Relaxed crystal structures

YVO4 (Cmcm), relaxed in r2SCAN:
{"group": "Cmcm", "cell": {"a": 5.781, "b": 8.639, "c": 7.165}, "sites": [["Y", "4a", 0, 0, 0], ["V", "4c", 0, 0.3648, 0.25], ["O", "8f", 0, 0.2555, 0.0582], ["O", "8g", 0.2452, 0.9756, 0.25]]}
